Relaxed crystal structures

BaTh(BO3)2 (R-3), relaxed in r2SCAN:
{"group": "R-3", "cell": {"a": 5.316, "c": 18.424}, "sites": [["Ba", "3a", 0, 0, 0], ["Th", "3b", 0, 0, 0.5], ["B", "6c", 0, 0, 0.2431], ["O", "18f", 0.2287, -0.0527, 0.2434]]}

BaTh(BO3)2 (R-3), relaxed in PBEsol:
{"group": "R-3", "cell": {"a": 5.289, "c": 18.293}, "sites": [["Ba", "3a", 0, 0, 0], ["Th", "3b", 0, 0, 0.5], ["B", "6c", 0, 0, 0.2433], ["O", "18f", 0.2322, -0.0507, 0.2436]]}

CsBa2Ta2O6(BO3) (P-421m), relaxed in r2SCAN:
{"group": "P-42_1m", "cell": {"a": 5.56, "c": 15.342}, "sites": [["Cs", "2b", 0, 0, 0.5], ["Ba", "4d", 0, 0, 0.1185], ["Ta", "2c", 0, 0.5, 0.2724], ["Ta", "2c", 0, 0.5, 0.713], ["B", "2c", 0, 0.5, 0.0271], ["O", "2c", 0, 0.5, 0.1198], ["O", "4e", 0.1535, 0.6535, 0.9861], ["O", "4e", 0.256, 0.756, 0.2504], ["O", "4e", 0.2448, 0.7448, 0.7487], ["O", "2c", 0, 0.5, 0.3877], ["O", "2c", 0, 0.5, 0.5979]]}

CsBa2Ta2O6(BO3) (Pmc21), relaxed in r2SCAN:
{"group": "Pmc2_1", "cell": {"a": 15.736, "b": 5.526, "c": 5.485}, "sites": [["Cs", "2b", 0.5, 0.7505, 0], ["Ba", "4c", 0.1204, 0.7351, 0.0024], ["Ta", "4c", 0.2852, 0.2484, 0.0002], ["B", "2a", 0, 0.2696, 0.039], ["O", "2a", 0, 0.4473, 0.2143], ["O", "4c", 0.0788, 0.179, 0.9697], ["O", "4c", 0.2565, 0.0004, 0.2507], ["O", "4c", 0.2535, 0.4996, 0.2507], ["O", "4c", 0.3973, 0.2532, 0.0001]]}

CsBa3HfTa2O9(BO3) (P4bm), relaxed in r2SCAN:
{"group": "P4bm", "cell": {"a": 5.683, "c": 19.412}, "sites": [["Cs", "2a", 0, 0, 0.5905], ["Ba", "2a", 0, 0, 0.9092], ["Ba", "2a", 0, 0, 0.0954], ["Ba", "2a", 0, 0, 0.3201], ["Hf", "2b", 0, 0.5, 0.2096], ["Ta", "2b", 0, 0.5, 0.434], ["Ta", "2b", 0, 0.5, 0.7785], ["B", "2b", 0, 0.5, 0.0188], ["O", "2b", 0, 0.5, 0.0912], ["O", "4c", 0.1505, 0.6505, 0.9859], ["O", "4c", 0.2502, 0.7502, 0.1985], ["O", "2b", 0, 0.5, 0.313], ["O", "4c", 0.25, 0.75, 0.4187], ["O", "2b", 0, 0.5, 0.526], ["O", "2b", 0, 0.5, 0.6891], ["O", "4c", 0.2505, 0.7505, 0.8032]]}

CsBaHfTaO6 (Cmcm), relaxed in r2SCAN:
{"group": "Cmcm", "cell": {"a": 4.065, "b": 37.403, "c": 4.1}, "sites": [["Cs", "4c", 0, 0.2879, 0.25], ["Ba", "4c", 0, 0.4111, 0.25], ["Hf", "4c", 0, 0.0334, 0.25], ["Ta", "4c", 0, 0.1464, 0.25], ["O", "4c", 0, 0.9753, 0.25], ["O", "4c", 0, 0.5401, 0.25], ["O", "4c", 0, 0.0896, 0.25], ["O", "4c", 0, 0.6428, 0.25], ["O", "4c", 0, 0.858, 0.25], ["O", "4c", 0, 0.1956, 0.25]]}

RbBaHfTaO6 (Cmcm), relaxed in r2SCAN:
{"group": "Cmcm", "cell": {"a": 4.055, "b": 35.995, "c": 4.087}, "sites": [["Rb", "4c", 0, 0.2861, 0.25], ["Ba", "4c", 0, 0.4074, 0.25], ["Hf", "4c", 0, 0.0348, 0.25], ["Ta", "4c", 0, 0.1527, 0.25], ["O", "4c", 0, 0.9744, 0.25], ["O", "4c", 0, 0.5419, 0.25], ["O", "4c", 0, 0.0934, 0.25], ["O", "4c", 0, 0.6488, 0.25], ["O", "4c", 0, 0.852, 0.25], ["O", "4c", 0, 0.2038, 0.25]]}

CsRbBa2Hf2Ta2O12 (Amm2), relaxed in r2SCAN:
{"group": "Amm2", "cell": {"a": 4.093, "b": 4.06, "c": 36.817}, "sites": [["Rb", "2a", 0, 0, 0.2913], ["Cs", "2b", 0.5, 0, 0.7161], ["Ba", "2a", 0, 0, 0.4099], ["Ba", "2b", 0.5, 0, 0.5907], ["Hf", "2a", 0, 0, 0.0342], ["Hf", "2b", 0.5, 0, 0.9662], ["Ta", "2a", 0, 0, 0.1492], ["Ta", "2b", 0.5, 0, 0.8511], ["O", "2a", 0, 0, 0.9747], ["O", "2b", 0.5, 0, 0.0249], ["O", "2a", 0, 0, 0.5407], ["O", "2b", 0.5, 0, 0.459], ["O", "2a", 0, 0, 0.0911], ["O", "2b", 0.5, 0, 0.9087], ["O", "2a", 0, 0, 0.6452], ["O", "2b", 0.5, 0, 0.3546], ["O", "2a", 0, 0, 0.8554], ["O", "2b", 0.5, 0, 0.1444], ["O", "2a", 0, 0, 0.1991], ["O", "2b", 0.5, 0, 0.801]]}

RbBaZrTaO6 (Cmcm), relaxed in r2SCAN:
{"group": "Cmcm", "cell": {"a": 4.063, "b": 36.188, "c": 4.094}, "sites": [["Rb", "4c", 0, 0.286, 0.25], ["Ba", "4c", 0, 0.4062, 0.25], ["Zr", "4c", 0, 0.0353, 0.25], ["Ta", "4c", 0, 0.1533, 0.25], ["O", "4c", 0, 0.9745, 0.25], ["O", "4c", 0, 0.5432, 0.25], ["O", "4c", 0, 0.0945, 0.25], ["O", "4c", 0, 0.6494, 0.25], ["O", "4c", 0, 0.8514, 0.25], ["O", "4c", 0, 0.2042, 0.25]]}

RbBa2Hf2TaO9 (Cmcm), relaxed in r2SCAN:
{"group": "Cmcm", "cell": {"a": 4.1, "b": 52.584, "c": 4.123}, "sites": [["Rb", "4c", 0, 0.2748, 0.25], ["Ba", "4c", 0, 0.4369, 0.25], ["Ba", "4c", 0, 0.357, 0.25], ["Hf", "4c", 0, 0.0236, 0.25], ["Hf", "4c", 0, 0.1034, 0.25], ["Ta", "4c", 0, 0.1837, 0.25], ["O", "4c", 0, 0.9823, 0.25], ["O", "4c", 0, 0.5283, 0.25], ["O", "4c", 0, 0.0633, 0.25], ["O", "4c", 0, 0.6039, 0.25], ["O", "4c", 0, 0.8973, 0.25], ["O", "4c", 0, 0.1436, 0.25], ["O", "4c", 0, 0.6808, 0.25], ["O", "4c", 0, 0.8192, 0.25], ["O", "4c", 0, 0.2187, 0.25]]}

CsRbBa2Hf2Ta2O12 (Pmma), relaxed in r2SCAN:
{"group": "Pmma", "cell": {"a": 4.094, "b": 4.06, "c": 36.778}, "sites": [["Cs", "2f", 0.25, 0.5, 0.7847], ["Rb", "2e", 0.25, 0, 0.2899], ["Ba", "2f", 0.25, 0.5, 0.9094], ["Ba", "2e", 0.25, 0, 0.4095], ["Hf", "2e", 0.25, 0, 0.034], ["Hf", "2f", 0.25, 0.5, 0.534], ["Ta", "2e", 0.25, 0, 0.1492], ["Ta", "2f", 0.25, 0.5, 0.6493], ["O", "2e", 0.25, 0, 0.9749], ["O", "2f", 0.25, 0.5, 0.0409], ["O", "2e", 0.25, 0, 0.0913], ["O", "2f", 0.25, 0.5, 0.1454], ["O", "2e", 0.25, 0, 0.8554], ["O", "2e", 0.25, 0, 0.1992], ["O", "2f", 0.25, 0.5, 0.4749], ["O", "2e", 0.25, 0, 0.5409], ["O", "2f", 0.25, 0.5, 0.5913], ["O", "2e", 0.25, 0, 0.6455], ["O", "2f", 0.25, 0.5, 0.3553], ["O", "2f", 0.25, 0.5, 0.6993]]}

CsRbBa2Hf2Ta2O12 (P-4m2), relaxed in r2SCAN:
{"group": "P-4m2", "cell": {"a": 5.834, "c": 8.266}, "sites": [["Cs", "1a", 0, 0, 0], ["Rb", "1b", 0.5, 0.5, 0], ["Ba", "1c", 0.5, 0.5, 0.5], ["Ba", "1d", 0, 0, 0.5], ["Hf", "2g", 0, 0.5, 0.2485], ["Ta", "2g", 0, 0.5, 0.7529], ["O", "2g", 0, 0.5, 0.5018], ["O", "2g", 0, 0.5, 0.9895], ["O", "8l", 0.2452, 0.2576, 0.7376]]}

CsRbBa2Hf2Ta2O12 (Cmcm), relaxed in r2SCAN:
{"group": "Cmcm", "cell": {"a": 4.082, "b": 70.817, "c": 4.098}, "sites": [["Cs", "4c", 0, 0.2703, 0.25], ["Rb", "4c", 0, 0.3339, 0.25], ["Ba", "4c", 0, 0.4528, 0.25], ["Ba", "4c", 0, 0.3935, 0.25], ["Hf", "4c", 0, 0.0177, 0.25], ["Hf", "4c", 0, 0.0771, 0.25], ["Ta", "4c", 0, 0.1368, 0.25], ["Ta", "4c", 0, 0.196, 0.25], ["O", "4c", 0, 0.9869, 0.25], ["O", "4c", 0, 0.5213, 0.25], ["O", "4c", 0, 0.0472, 0.25], ["O", "4c", 0, 0.5775, 0.25], ["O", "4c", 0, 0.9235, 0.25], ["O", "4c", 0, 0.107, 0.25], ["O", "4c", 0, 0.6344, 0.25], ["O", "4c", 0, 0.8656, 0.25], ["O", "4c", 0, 0.163, 0.25], ["O", "4c", 0, 0.6938, 0.25], ["O", "4c", 0, 0.8061, 0.25], ["O", "4c", 0, 0.2216, 0.25]]}
